Relaxed structures: Im-3m Na(100) on Pnma PtSi(100)

6 cells of Na(100) on 5 of PtSi(100), with [01-1] along [001]; the film is strained by +1.6% and +0.3% in the plane and −0.7% along its normal. The learned potential PET-MAD placed the film on the substrate, for up to three pairs of terminations. DFT then relaxed up to 6 Å on each side of the interface, with the rest of the substrate held and the rest of the film rigid, and the same atoms of each slab alone.

The interface (Na36Pt50Si50), relaxed in r2SCAN+rVV10:
136
Lattice="0 5.9317 0 -18.0307 0 0 0 0 38.4" pbc="T T F"
Si -17.138 0.511 7.091
Si -13.532 0.511 7.091
Si -9.926 0.511 7.091
Si -6.319 0.511 7.091
Si -2.713 0.511 7.091
Pt -15.335 1.81 7.906
Pt -11.729 1.81 7.906
Pt -8.123 1.81 7.906
Pt -4.517 1.81 7.906
Pt -0.911 1.81 7.906
Pt -17.136 4.213 8.014
Pt -13.53 4.213 8.014
Pt -9.924 4.213 8.014
Pt -6.318 4.213 8.014
Pt -2.712 4.213 8.014
Si -15.331 5.472 8.855
Si -11.725 5.472 8.855
Si -8.119 5.472 8.855
Si -4.513 5.472 8.855
Si -0.907 5.472 8.855
Si -17.134 2.467 9.688
Si -13.527 2.467 9.688
Si -9.921 2.467 9.688
Si -6.315 2.467 9.688
Si -2.709 2.467 9.688
Pt -15.332 1.109 10.744
Pt -11.726 1.109 10.744
Pt -8.12 1.109 10.744
Pt -4.513 1.109 10.744
Pt -0.907 1.109 10.744
Pt -17.136 4.755 10.833
Pt -13.53 4.755 10.833
Pt -9.924 4.755 10.833
Pt -6.318 4.755 10.833
Pt -2.712 4.755 10.833
Si -15.331 3.408 11.708
Si -11.725 3.408 11.708
Si -8.119 3.408 11.708
Si -4.513 3.408 11.708
Si -0.907 3.408 11.708
Si -17.129 0.491 12.574
Si -13.523 0.491 12.574
Si -9.917 0.491 12.574
Si -6.311 0.491 12.574
Si -2.705 0.491 12.574
Pt -15.326 1.819 13.54
Pt -11.72 1.819 13.54
Pt -8.114 1.819 13.54
Pt -4.508 1.819 13.54
Pt -0.901 1.819 13.54
Pt -17.129 4.113 13.597
Pt -13.523 4.113 13.597
Pt -9.917 4.113 13.597
Pt -6.311 4.113 13.597
Pt -2.705 4.113 13.597
Si -15.326 5.441 14.564
Si -11.72 5.441 14.564
Si -8.114 5.441 14.564
Si -4.508 5.441 14.564
Si -0.901 5.441 14.564
Si -17.135 2.513 15.409
Si -13.517 2.515 15.413
Si -9.909 2.529 15.431
Si -6.33 2.529 15.431
Si -2.723 2.515 15.413
Pt -15.323 1.186 16.258
Pt -11.714 1.19 16.262
Pt -8.122 1.189 16.287
Pt -4.53 1.19 16.263
Pt -0.92 1.186 16.257
Pt -13.517 4.823 16.332
Pt -2.721 4.823 16.333
Pt -17.133 4.826 16.373
Pt -9.916 4.825 16.409
Pt -6.322 4.825 16.41
Si -15.349 3.469 17.409
Si -11.707 3.486 17.445
Si -4.524 3.488 17.446
Si -0.882 3.469 17.408
Si -8.117 3.499 17.479
Si -13.547 0.428 18.221
Si -2.668 0.429 18.221
Si -17.122 0.362 18.294
Si -9.931 0.413 18.311
Si -6.285 0.413 18.311
Pt -15.339 1.702 19.054
Pt -11.765 1.71 19.059
Pt -8.107 1.734 19.102
Pt -4.448 1.712 19.058
Pt -0.875 1.702 19.053
Pt -13.581 4.112 19.155
Pt -2.632 4.113 19.158
Pt -17.119 4.078 19.332
Pt -9.93 4.128 19.386
Pt -6.278 4.129 19.389
Si -15.315 5.425 20.188
Si -11.852 5.397 20.17
Si -4.361 5.402 20.171
Si -0.896 5.424 20.186
Si -8.105 5.511 20.218
Na -10.216 1.317 21.421
Na -6.001 1.326 21.418
Na -17.123 1.557 21.394
Na -13.653 2.417 21.379
Na -2.563 2.41 21.379
Na -8.118 3.231 21.678
Na -17.123 4.348 22.42
Na -5.264 4.148 22.738
Na -10.97 4.144 22.755
Na -13.893 5.688 22.787
Na -2.332 5.674 22.775
Na -8.109 0.196 23.623
Na -17.134 0.669 25.079
Na -11.289 0.839 25.104
Na -4.93 0.836 25.098
Na -14.265 3.253 25.102
Na -1.967 3.257 25.105
Na -8.112 3.278 25.294
Na -14.125 0.537 27.301
Na -8.114 0.537 27.301
Na -2.104 0.537 27.301
Na -17.13 3.503 27.301
Na -11.12 3.503 27.301
Na -5.109 3.503 27.301
Na -17.142 0.523 29.368
Na -11.132 0.523 29.368
Na -5.121 0.523 29.368
Na -14.137 3.489 29.368
Na -8.127 3.489 29.368
Na -2.116 3.489 29.368
Na -14.136 0.527 31.443
Na -8.126 0.527 31.443
Na -2.116 0.527 31.443
Na -17.142 3.493 31.443
Na -11.131 3.493 31.443
Na -5.121 3.493 31.443

The strained slab of Im-3m Na(100) alone (Na36), relaxed in r2SCAN+rVV10:
36
Lattice="0 5.9317 0 -18.0307 0 0 0 0 24" pbc="T T F"
Na -17.134 0.54 6.812
Na -11.124 0.54 6.812
Na -5.114 0.54 6.812
Na -14.129 3.506 6.812
Na -8.119 3.506 6.812
Na -2.109 3.506 6.812
Na -14.133 0.542 8.94
Na -8.122 0.542 8.94
Na -2.112 0.542 8.94
Na -17.138 3.508 8.94
Na -11.127 3.508 8.94
Na -5.117 3.508 8.94
Na -17.138 0.541 10.981
Na -11.127 0.541 10.981
Na -5.117 0.541 10.981
Na -14.132 3.507 10.981
Na -8.122 3.507 10.981
Na -2.112 3.507 10.981
Na -14.13 0.542 13.047
Na -8.12 0.542 13.047
Na -2.11 0.542 13.047
Na -17.136 3.508 13.047
Na -11.125 3.508 13.047
Na -5.115 3.508 13.047
Na -17.148 0.527 15.114
Na -11.137 0.527 15.114
Na -5.127 0.527 15.114
Na -14.142 3.493 15.114
Na -8.132 3.493 15.114
Na -2.122 3.493 15.114
Na -14.142 0.531 17.188
Na -8.132 0.531 17.188
Na -2.122 0.531 17.188
Na -17.147 3.497 17.188
Na -11.137 3.497 17.188
Na -5.127 3.497 17.188
